Relaxed surfaces of CaF2 (Fm-3m)

Miller indices refer to the conventional cell with roughly a = 5.5 Å. A slab's termination, or an adsorbate's site, needn't be the most stable one. Unless it was free, the lattice is the bulk crystal's, which may come from another functional.

A (111) slab (3 Ca and 6 F atoms), relaxed in r2SCAN:
9
Lattice="3.8461 0 0 -1.9231 3.3308 0 0 0 22.8709" pbc="T T F"
F 1.923 1.11 7.506
Ca 0 0 8.305
F 0 2.221 9.094
F 0 0 10.644
Ca 0 2.221 11.435
F 1.923 1.11 12.226
F 0 2.221 13.777
Ca 1.923 1.11 14.566
F 0 0 15.364

A (111) slab with CO added as an adsorbate (1 C, 9 Ca, 18 F and 1 O atoms), relaxed in r2SCAN with the first 15 atoms held:
29
Lattice="0 6.6617 0 -5.7692 3.3308 0 0 0 22.8709" pbc="T T F"
F -1.923 1.11 6.256
F -3.846 4.441 6.256
F 0 4.441 6.256
Ca 0 0 7.055
Ca -1.923 3.331 7.055
Ca -3.846 6.662 7.055
F -3.846 2.221 7.844
F 0 2.221 7.844
F -1.923 5.551 7.844
F 0 0 9.394
F -1.923 3.331 9.394
F -3.846 6.662 9.394
Ca -3.846 2.221 10.185
Ca 0 2.221 10.185
Ca -1.923 5.551 10.185
F -1.923 1.11 10.973
F -3.846 4.441 10.976
F 0 4.441 10.976
F -3.833 2.213 12.529
F -0.013 2.212 12.528
F -1.922 5.565 12.529
Ca -3.845 4.44 13.302
Ca 0 4.44 13.302
Ca -1.923 7.771 13.348
F -5.733 3.309 14.122
F -1.922 3.371 14.122
F -3.881 6.64 14.121
C -1.9 1.107 16.174
O -1.873 1.114 17.299

A (111) slab with CO added as an adsorbate (1 C, 9 Ca, 18 F and 1 O atoms), relaxed in r2SCAN with the first 15 atoms held:
29
Lattice="0 6.6617 0 -5.7692 3.3308 0 0 0 22.8709" pbc="T T F"
F -1.923 1.11 6.256
F -3.846 4.441 6.256
F 0 4.441 6.256
Ca 0 0 7.055
Ca -1.923 3.331 7.055
Ca -3.846 6.662 7.055
F -3.846 2.221 7.844
F 0 2.221 7.844
F -1.923 5.551 7.844
F 0 0 9.394
F -1.923 3.331 9.394
F -3.846 6.662 9.394
Ca -3.846 2.221 10.185
Ca 0 2.221 10.185
Ca -1.923 5.551 10.185
F -1.923 1.11 10.975
F -3.846 4.441 10.978
F 0 4.441 10.975
F -3.847 2.23 12.526
F -5.762 5.546 12.527
F -1.931 5.546 12.527
Ca -3.846 4.442 13.337
Ca 0 4.44 13.305
Ca -1.924 7.771 13.305
F -1.904 3.318 14.114
F -0.02 6.649 14.114
F -3.847 6.684 14.112
O -3.858 4.404 16.155
C -3.904 4.239 17.269
